Relaxed point defects in Al2NaNd3O8 (Amm2)

Each is one defect in a periodic cell, named by the atoms that it adds and removes. Nearby atoms may have rearranged, and its site needn't be the most stable one. Unless it was free, the lattice is the bulk crystal's, which may come from another functional.

One interstitial H atom (Al12HNa6Nd18O48, charge +1), loosely relaxed in r2SCAN:
85
Lattice="-10.3957 0 0 -5.1979 7.8192 -6.1496 -5.1979 -7.8192 -6.1496" pbc="T T T"
Nd -18.145 0.013 -10.519
Nd -13.086 -0.006 -10.546
O -15.583 0.002 -10.339
O -18.2 -2.627 -10.188
O -13.026 -2.621 -10.19
O -18.211 2.625 -10.187
O -13.014 2.626 -10.193
O -10.379 0.018 -10.093
H -10.735 0.567 -9.385
O -15.616 -2.593 -8.184
O -10.409 -2.606 -8.164
O -12.952 0.015 -8.199
O -7.781 -0.008 -8.171
O -10.436 2.536 -8.208
O -15.625 2.603 -8.178
Na -15.601 -5.164 -7.994
Na -10.394 -5.204 -7.953
Na -15.609 0.003 -7.962
Na -15.61 5.168 -7.981
Nd -12.978 -2.606 -7.875
Nd -7.788 -2.609 -7.873
Nd -12.99 2.607 -7.878
Nd -7.789 2.596 -7.872
Na -10.407 5.228 -7.944
Na -10.317 -0.126 -7.657
Al -13.001 -5.216 -6.319
Al -7.794 -5.217 -6.307
Al -12.996 0.004 -6.325
Al -7.779 -0.002 -6.293
Al -13.016 5.223 -6.298
Al -7.795 5.217 -6.317
Al -15.59 -2.587 -6.25
Al -10.395 -2.625 -6.204
Al -15.596 2.609 -6.23
Al -10.402 2.597 -6.231
O -9.073 3.891 -6.157
O -14.291 -6.533 -6.078
O -11.735 -6.528 -6.101
O -9.075 -6.53 -6.12
O -6.518 -6.538 -6.051
O -14.263 -3.889 -6.141
O -11.73 -3.902 -6.103
O -9.065 -3.904 -6.119
O -6.526 -3.89 -6.12
O -14.26 -1.306 -6.129
O -11.719 -1.31 -6.096
O -9.059 -1.321 -6.099
O -6.518 -1.312 -6.085
O -14.264 1.32 -6.123
O -11.725 1.306 -6.082
O -9.071 1.3 -6.112
O -6.525 1.319 -6.09
O -14.277 3.911 -6.126
O -11.733 3.896 -6.135
O -6.533 3.904 -6.104
O -11.743 6.532 -6.093
O -9.083 6.519 -6.119
O -14.305 6.563 -6.019
O -6.523 6.556 -6.044
Nd -5.192 -5.101 -4.478
Nd -10.403 -5.202 -4.436
Nd -12.988 -2.59 -4.381
Nd -7.806 -2.599 -4.376
Nd -10.398 -0.004 -4.427
Nd -5.193 0.005 -4.445
Nd -12.995 2.611 -4.384
Nd -7.81 2.603 -4.385
Nd -10.412 5.183 -4.444
Nd -5.211 5.15 -4.424
O -10.381 -2.621 -4.19
O -5.17 -2.625 -4.182
O -10.376 2.626 -4.198
O -5.174 2.625 -4.185
O -13.016 0.002 -4.034
O -7.806 0.005 -4.042
O -2.568 -2.569 -2.032
O -7.832 -2.547 -2.022
O -10.411 0 -2.048
O -5.22 -0.002 -2.027
O -7.801 2.586 -2.036
O -2.572 2.577 -2.03
Nd -7.768 0.001 -1.735
Nd -2.637 0.002 -1.734
Al -10.411 0.015 -0.206
Al -5.212 0 -0.075

One interstitial H atom (Al12HNa6Nd18O48, charge -1), loosely relaxed in r2SCAN:
85
Lattice="-10.3957 0 0 -5.1979 7.8192 -6.1496 -5.1979 -7.8192 -6.1496" pbc="T T T"
Nd -18.178 -0.005 -10.559
Nd -12.971 -0.022 -10.546
O -15.625 0.035 -10.358
O -10.384 0.023 -10.336
O -18.191 -2.631 -10.182
O -12.993 -2.638 -10.193
O -18.177 2.554 -10.189
O -13.019 2.572 -10.19
O -13.174 -5.043 -8.159
O -10.469 -2.65 -8.207
O -15.631 -2.627 -8.179
O -13 0.023 -8.197
O -7.749 0.018 -8.185
O -15.656 2.555 -8.184
O -10.438 2.583 -8.195
O -7.764 5.216 -8.185
Na -15.604 -5.21 -7.982
Na -10.411 -5.232 -8.014
Na -15.613 -0.007 -7.957
Na -10.388 -0.024 -7.968
Na -15.587 5.198 -7.971
Na -10.378 5.189 -7.979
Nd -13.021 -2.631 -7.886
Nd -7.773 -2.624 -7.872
Nd -12.981 2.576 -7.884
Nd -7.773 2.561 -7.858
Al -12.985 5.216 -6.373
Al -13.021 -5.214 -6.328
Al -7.799 -5.237 -6.34
Al -10.417 -2.638 -6.273
Al -13.01 -0.017 -6.323
Al -7.816 -0.032 -6.285
Al -7.79 5.186 -6.305
O -11.711 -6.526 -6.223
O -9.09 -3.939 -6.158
Al -15.607 -2.609 -6.191
O -9.098 -1.358 -6.243
O -14.266 -1.337 -6.15
Al -15.579 2.602 -6.217
Al -10.388 2.592 -6.235
O -14.247 3.902 -6.24
O -9.073 3.888 -6.168
O -9.051 -6.556 -6.114
O -14.253 -6.546 -6.128
O -6.517 -6.541 -6.116
O -11.751 -3.912 -6.094
O -6.538 -3.919 -6.104
O -11.739 -1.33 -6.117
O -6.542 -1.333 -6.107
O -14.271 1.298 -6.113
O -11.731 1.301 -6.115
O -9.075 1.294 -6.132
O -11.723 3.892 -6.125
O -6.527 3.875 -6.103
O -14.254 6.512 -6.099
O -11.717 6.516 -6.112
O -6.51 6.506 -6.115
O -14.294 -3.911 -6.03
O -6.529 1.294 -6.003
O -9.044 6.5 -6.032
Nd -10.405 -5.247 -4.467
Nd -10.41 -0.045 -4.461
Nd -10.381 5.174 -4.46
Nd -5.209 -5.249 -4.439
Nd -13.009 -2.61 -4.391
Nd -7.844 -2.637 -4.403
Nd -5.204 -0.011 -4.37
Nd -13 2.61 -4.403
Nd -5.185 5.193 -4.448
Nd -7.796 2.588 -4.334
O -10.381 -2.617 -4.212
O -5.206 -2.584 -4.185
O -10.374 2.614 -4.214
O -5.015 2.773 -4.238
O -8.039 -0.226 -4.135
O -13.012 -0.024 -4.046
H -6.531 1.247 -3.143
O -7.754 -2.56 -2.073
O -2.573 2.586 -2.053
O -5.012 -0.18 -1.989
O -10.375 -0.016 -2.037
Nd -7.782 0.005 -1.815
Nd -2.598 -0.038 -1.722
Al -10.378 -0.017 -0.091
Al -5.179 -0.032 -0.091

One interstitial H atom (Al12HNa6Nd18O48, atomic moments summing to 0.7 μB), relaxed in r2SCAN:
85
Lattice="-10.3957 0 0 -5.1979 7.8192 -6.1496 -5.1979 -7.8192 -6.1496" pbc="T T T"
Nd -18.19 -0.014 -10.548
Nd -12.997 -0.018 -10.547
O -15.602 0.002 -10.361
O -10.388 -0.007 -10.347
O -18.204 -2.624 -10.194
O -13.016 -2.63 -10.2
O -18.191 2.575 -10.2
O -13.019 2.586 -10.196
O -13.086 -5.153 -8.189
O -15.622 -2.632 -8.189
O -10.435 -2.633 -8.196
O -12.998 -0.001 -8.205
O -7.769 0.003 -8.191
O -15.632 2.57 -8.184
O -10.423 2.587 -8.196
O -7.782 5.199 -8.2
Na -15.607 -5.229 -7.982
Na -15.606 -0.018 -7.984
Na -10.395 -0.024 -7.978
Na -15.601 5.194 -7.978
Na -10.396 5.185 -7.982
Na -10.331 -5.135 -7.927
Nd -13.006 -2.632 -7.888
Nd -7.782 -2.623 -7.882
Nd -12.992 2.581 -7.884
Nd -7.784 2.575 -7.882
Al -13.008 -5.228 -6.327
Al -7.797 -5.233 -6.33
Al -13 -0.019 -6.338
Al -7.806 -0.022 -6.31
Al -12.998 5.196 -6.34
Al -7.8 5.191 -6.331
O -11.729 -6.542 -6.167
Al -15.601 -2.628 -6.226
Al -10.406 -2.624 -6.248
O -9.08 -1.339 -6.172
Al -15.596 2.589 -6.232
Al -10.402 2.588 -6.244
O -14.267 3.883 -6.158
O -14.266 -6.549 -6.125
O -9.068 -6.546 -6.133
O -6.531 -6.546 -6.112
O -14.276 -3.918 -6.093
O -11.734 -3.919 -6.113
O -9.077 -3.924 -6.141
O -6.535 -3.919 -6.105
O -14.266 -1.337 -6.145
O -11.735 -1.332 -6.119
O -6.532 -1.333 -6.115
O -14.274 1.29 -6.119
O -11.732 1.294 -6.116
O -9.073 1.297 -6.135
O -11.731 3.882 -6.121
O -9.077 3.884 -6.148
O -6.537 3.874 -6.107
O -14.267 6.507 -6.12
O -11.731 6.51 -6.118
O -9.067 6.505 -6.107
O -6.529 6.505 -6.114
O -6.531 1.294 -6.05
Nd -10.404 -5.241 -4.456
Nd -5.187 -0.054 -4.452
Nd -10.404 -0.03 -4.456
Nd -10.405 5.187 -4.458
Nd -5.205 -5.239 -4.448
Nd -12.996 -2.625 -4.395
Nd -7.822 -2.623 -4.398
Nd -12.998 2.593 -4.397
Nd -7.83 2.596 -4.389
Nd -5.2 5.193 -4.448
O -10.382 -2.62 -4.209
O -5.188 -2.6 -4.201
O -10.38 2.599 -4.211
O -5.114 2.675 -4.199
O -7.908 -0.099 -4.077
O -13.014 -0.028 -4.049
H -6.278 1.406 -2.996
O -7.793 -2.607 -2.055
O -5.147 -0.099 -2.031
O -10.401 -0.02 -2.036
O -2.583 2.589 -2.049
Nd -7.817 -0.029 -1.755
Nd -2.592 -0.026 -1.734
Al -10.398 -0.019 -0.077
Al -5.2 -0.022 -0.084

One interstitial H atom (Al12HNa6Nd18O48, charge +1), relaxed in HSE06:
85
Lattice="-10.3957 0 0 -5.1979 7.8192 -6.1496 -5.1979 -7.8192 -6.1496" pbc="T T T"
Nd -13.091 -0.009 -10.551
Nd -18.154 0.011 -10.525
O -15.581 0.009 -10.349
O -18.191 -2.646 -10.153
O -13.027 -2.632 -10.155
O -18.208 2.625 -10.152
O -13.025 2.638 -10.157
O -10.377 0.029 -10.103
H -10.71 0.608 -9.405
O -15.627 -2.593 -8.191
O -10.42 -2.609 -8.172
O -12.959 0.014 -8.208
O -7.778 -0.007 -8.181
O -10.451 2.533 -8.217
O -15.634 2.603 -8.186
Na -15.599 -5.172 -8.014
Na -10.395 -5.208 -7.981
Na -15.605 0.004 -7.986
Na -15.601 5.177 -8.002
Na -10.402 5.222 -7.973
Nd -12.976 -2.612 -7.873
Nd -7.785 -2.611 -7.869
Nd -12.983 2.603 -7.873
Nd -7.785 2.597 -7.87
Na -10.32 -0.146 -7.661
Al -13.001 -5.219 -6.336
Al -7.794 -5.22 -6.324
Al -15.591 -2.587 -6.251
Al -12.996 0.004 -6.337
Al -7.778 -0.002 -6.306
Al -13.016 5.227 -6.313
Al -7.793 5.219 -6.332
Al -10.395 -2.629 -6.201
Al -15.595 2.61 -6.231
Al -10.402 2.598 -6.228
O -9.065 3.888 -6.158
O -14.285 -6.534 -6.064
O -11.74 -6.529 -6.085
O -9.069 -6.532 -6.11
O -14.256 -3.888 -6.141
O -11.737 -3.903 -6.096
O -9.058 -3.904 -6.117
O -6.534 -3.889 -6.113
O -14.256 -1.308 -6.119
O -11.724 -1.313 -6.082
O -9.056 -1.321 -6.091
O -6.523 -1.311 -6.069
O -14.259 1.321 -6.115
O -11.727 1.304 -6.068
O -9.066 1.301 -6.103
O -6.53 1.321 -6.077
O -14.269 3.909 -6.123
O -11.739 3.895 -6.127
O -6.537 3.904 -6.096
O -11.746 6.531 -6.075
O -9.077 6.52 -6.107
O -6.523 -6.536 -6.034
O -14.301 6.562 -5.997
O -6.527 6.557 -6.023
Nd -5.181 -5.083 -4.49
Nd -5.192 0.009 -4.455
Nd -10.398 -5.19 -4.439
Nd -12.991 -2.599 -4.387
Nd -7.819 -2.602 -4.384
Nd -10.399 0 -4.429
Nd -13 2.605 -4.392
Nd -7.821 2.609 -4.393
Nd -5.206 5.143 -4.43
Nd -10.401 5.177 -4.448
O -10.379 -2.622 -4.203
O -5.166 -2.642 -4.202
O -10.373 2.636 -4.213
O -5.17 2.641 -4.202
O -13.035 -0.007 -4
O -7.809 0.007 -4.006
O -2.567 -2.555 -2.045
O -7.823 -2.535 -2.034
O -10.419 -0.001 -2.048
O -5.227 -0.003 -2.03
O -7.797 2.577 -2.049
O -2.576 2.572 -2.044
Nd -7.755 -0.003 -1.734
Nd -2.646 0.002 -1.733
Al -10.41 0.016 -0.202
Al -5.211 -0.001 -0.063

One interstitial H atom (Al12HNa6Nd18O48, atomic moments summing to 0.5 μB), loosely relaxed in HSE06:
85
Lattice="-10.3957 0 0 -5.1979 7.8192 -6.1496 -5.1979 -7.8192 -6.1496" pbc="T T T"
Nd -18.136 -0.001 -10.531
Nd -13.109 0.016 -10.509
O -15.57 -0.002 -10.355
O -10.203 -0.179 -10.225
O -18.195 -2.628 -10.14
O -13.044 -2.619 -10.149
O -18.203 2.648 -10.146
H -10.86 0.475 -9.797
O -15.639 -2.586 -8.179
O -10.467 -2.604 -8.188
O -13.067 -0.088 -8.175
O -7.757 0.009 -8.187
O -15.609 2.597 -8.177
O -10.331 2.671 -8.162
O -7.754 5.222 -8.188
Na -15.596 -5.194 -7.984
Na -10.395 -5.208 -7.972
Na -15.605 0 -7.977
Na -15.589 5.189 -7.986
Na -10.386 5.224 -7.975
Nd -12.994 -2.589 -7.868
Nd -7.77 -2.602 -7.86
Nd -12.971 2.588 -7.904
Nd -7.793 2.621 -7.861
Na -10.348 -0.061 -7.793
Al -13.011 -5.214 -6.324
Al -7.798 -5.212 -6.311
Al -13.009 -0.007 -6.314
Al -7.787 0.005 -6.32
Al -12.998 5.209 -6.346
Al -7.787 5.226 -6.314
O -9.069 -3.885 -6.179
Al -15.599 -2.599 -6.213
Al -10.404 -2.612 -6.235
Al -15.585 2.604 -6.226
Al -10.386 2.618 -6.22
O -9.073 6.527 -6.153
O -14.277 -6.535 -6.053
O -11.737 -6.526 -6.09
O -9.073 -6.523 -6.122
O -14.257 -3.88 -6.149
O -11.74 -3.899 -6.096
O -6.539 -3.893 -6.097
O -14.273 -1.312 -6.052
O -11.736 -1.313 -6.076
O -9.073 -1.302 -6.124
O -6.536 -1.31 -6.068
O -14.253 1.317 -6.102
O -11.72 1.304 -6.139
O -9.058 1.316 -6.104
O -6.526 1.316 -6.067
O -14.254 3.895 -6.11
O -11.729 3.895 -6.103
O -9.05 3.905 -6.081
O -6.525 3.901 -6.088
O -14.26 6.535 -6.117
O -11.729 6.522 -6.089
O -6.526 -6.54 -5.997
O -6.523 6.543 -6.031
Nd -10.394 -5.173 -4.437
Nd -5.207 -5.103 -4.398
Nd -12.994 -2.61 -4.386
Nd -7.843 -2.608 -4.386
Nd -10.401 0.01 -4.441
Nd -5.202 0.01 -4.439
Nd -12.984 2.601 -4.393
Nd -7.813 2.604 -4.388
Nd -10.395 5.201 -4.45
Nd -5.187 5.157 -4.432
O -10.375 -2.619 -4.207
O -5.196 -2.644 -4.187
O -10.401 2.59 -4.204
O -5.174 2.614 -4.188
O -7.955 -5.081 -4.024
O -12.998 0.023 -3.995
O -7.835 0.008 -3.994
O -7.785 -2.603 -2.053
O -10.452 0.014 -2.025
O -5.254 0.007 -2.043
O -7.806 2.557 -2.044
O -2.549 2.56 -2.036
Nd -7.773 0.012 -1.719
Nd -2.588 0.014 -1.712
Al -10.393 -0.001 -0.131
Al -5.202 0.004 -0.089

One interstitial H atom (Al12HNa6Nd18O48, charge -1), loosely relaxed in HSE06:
85
Lattice="-10.3957 0 0 -5.1979 7.8192 -6.1496 -5.1979 -7.8192 -6.1496" pbc="T T T"
Nd -18.172 -0.005 -10.567
Nd -12.979 -0.008 -10.547
O -15.636 0.047 -10.373
O -10.386 0.03 -10.349
O -13.004 -2.639 -10.164
O -18.171 2.545 -10.153
O -13.023 2.579 -10.151
O -18.196 -2.631 -10.147
O -13.165 -5.028 -8.173
O -15.633 -2.625 -8.185
O -10.486 -2.648 -8.217
O -12.997 0.024 -8.211
O -7.746 0.031 -8.192
O -15.669 2.555 -8.182
O -10.444 2.583 -8.204
Na -15.607 -5.21 -8.005
Na -10.41 -5.235 -8.039
Na -15.609 -0.01 -7.984
Na -10.387 -0.021 -7.993
Na -15.592 5.198 -7.995
Na -10.373 5.189 -8.004
Nd -13.022 -2.64 -7.883
Nd -7.761 -2.622 -7.871
Nd -12.972 2.563 -7.873
Nd -7.754 2.553 -7.859
Al -7.799 -5.237 -6.355
Al -12.984 5.217 -6.39
Al -13.021 -5.214 -6.344
Al -10.416 -2.638 -6.273
O -9.089 -1.364 -6.252
Al -13.007 -0.018 -6.339
Al -7.814 -0.031 -6.291
Al -7.789 5.188 -6.321
O -11.72 -6.529 -6.225
Al -15.604 -2.611 -6.181
Al -15.576 2.603 -6.206
Al -10.387 2.592 -6.23
O -14.234 3.897 -6.244
O -9.066 3.888 -6.166
O -9.043 -6.558 -6.104
O -14.247 -6.548 -6.121
O -6.525 -6.542 -6.103
O -11.755 -3.912 -6.082
O -9.085 -3.94 -6.148
O -6.545 -3.917 -6.091
O -14.255 -1.343 -6.145
O -11.742 -1.332 -6.105
O -6.544 -1.332 -6.094
O -14.264 1.296 -6.103
O -11.733 1.301 -6.101
O -9.065 1.298 -6.123
O -11.725 3.895 -6.116
O -6.534 3.873 -6.089
O -14.251 6.511 -6.085
O -11.722 6.517 -6.109
O -6.519 6.51 -6.095
O -14.288 -3.915 -6.015
O -6.531 1.294 -5.972
O -9.041 6.498 -6.017
Nd -10.409 -5.258 -4.469
Nd -10.405 -0.054 -4.464
Nd -10.394 5.173 -4.465
Nd -5.208 -5.25 -4.445
Nd -13.008 -2.612 -4.396
Nd -7.855 -2.62 -4.411
Nd -5.187 -0.015 -4.37
Nd -13.004 2.616 -4.408
Nd -5.176 5.177 -4.449
Nd -7.803 2.596 -4.341
O -10.376 -2.619 -4.226
O -5.197 -2.57 -4.194
O -10.358 2.63 -4.225
O -4.997 2.789 -4.243
O -8.08 -0.254 -4.099
O -13.015 -0.032 -4.014
H -6.547 1.227 -3.175
O -7.756 -2.553 -2.086
O -2.57 2.585 -2.064
O -2.568 -2.596 -2.049
O -4.995 -0.167 -1.994
O -10.375 -0.015 -2.039
Nd -7.802 -0.004 -1.823
Nd -2.602 -0.044 -1.728
Al -10.379 -0.017 -0.082
Al -5.18 -0.031 -0.088
